Relaxed structures: In0.9375Al0.0625As0.375P0.625/GaP0.125Sb0.875 on InP(001)

Each layer is strained to the substrate's lattice, and an alloy is one quasirandom cell.

A superlattice of the two layers (AlAs9Ga24In23P19Sb20), relaxed in r2SCAN:
96
Lattice="8.3226 0 0 0 8.3226 0 0 0 36.386" pbc="T T T"
In 4.152 0.113 0.626
In 4.151 4.039 0.606
In 0.003 4.153 0.747
In 0.003 0.003 0.778
P 6.204 4.137 2.158
As 2.119 0.008 2.283
As 6.197 0.017 2.253
As 2.116 4.147 2.268
In 6.208 6.169 3.725
In 6.24 2.148 3.758
In 2.076 2.081 3.853
In 2.106 6.236 3.853
P 4.188 2.101 5.264
P 8.29 2.101 5.273
P 4.206 6.22 5.301
P 8.272 6.22 5.259
In 4.233 0.019 6.723
In 8.242 0.007 6.731
In 4.186 4.14 6.777
In 8.291 4.153 6.785
P 2.087 4.161 8.207
As 2.085 8.316 8.211
P 6.227 0.102 8.308
P 6.229 4.062 8.306
In 2.121 2.128 9.728
Al 6.194 2.087 9.666
In 2.125 6.186 9.73
In 6.206 6.241 9.674
P 4.288 2.104 11.115
As 8.197 2.108 11.109
P 4.189 6.217 11.212
As 8.305 6.216 11.215
In 4.196 0.02 12.614
In 8.306 0.031 12.689
In 4.26 4.14 12.699
In 8.232 4.131 12.777
As 2.107 0.015 14.187
As 2.102 4.147 14.196
P 6.226 4.16 14.344
As 6.231 8.32 14.252
In 2.099 2.08 15.771
In 6.235 2.076 15.823
In 2.076 6.243 15.757
In 6.25 6.244 15.836
P 0.036 2.059 17.272
P 4.137 2.062 17.29
P 0.038 6.263 17.325
P 4.127 6.269 17.277
Ga 0.023 4.127 18.516
Ga 4.146 4.17 18.475
Ga 0.134 0.04 18.629
Ga 4.045 0.002 18.591
P 2.114 0.041 20.032
Sb 6.22 4.127 20.043
Sb 6.226 0.027 20.056
Sb 2.108 4.15 20.069
Ga 2.092 6.408 21.412
Ga 2.203 1.951 21.541
Ga 6.245 6.238 21.542
Ga 6.086 2.074 21.668
P 4.123 2.046 23.036
Sb 0.011 2.058 23.045
Sb 0.037 6.269 23.041
Sb 4.135 6.258 23.039
Ga 4.157 0.136 24.484
Ga 4.132 4.007 24.453
Ga 8.32 0.003 24.623
Ga 0.022 4.16 24.587
Sb 2.111 0.023 26.119
Sb 6.207 0.023 26.116
Sb 2.111 4.135 26.12
Sb 6.21 4.139 26.117
Ga 2.084 2.08 27.701
Ga 6.244 2.056 27.727
Ga 2.106 6.241 27.666
Ga 6.218 6.267 27.698
Sb 0.025 2.05 29.275
Sb 4.143 2.053 29.278
Sb 0.024 6.274 29.277
Sb 4.139 6.278 29.28
Ga 8.321 4.14 30.806
Ga 4.164 4.165 30.777
Ga 0.156 0.029 30.943
Ga 4.027 0.006 30.914
Sb 2.102 4.148 32.344
P 2.115 0.04 32.362
Sb 6.23 0.03 32.357
Sb 6.221 4.123 32.362
Ga 2.085 6.392 33.722
Ga 2.208 1.964 33.86
Ga 6.254 6.243 33.857
Ga 6.082 2.066 33.999
Sb 0.018 2.057 35.346
P 4.115 2.054 35.34
Sb 0.043 6.262 35.348
Sb 4.132 6.257 35.33
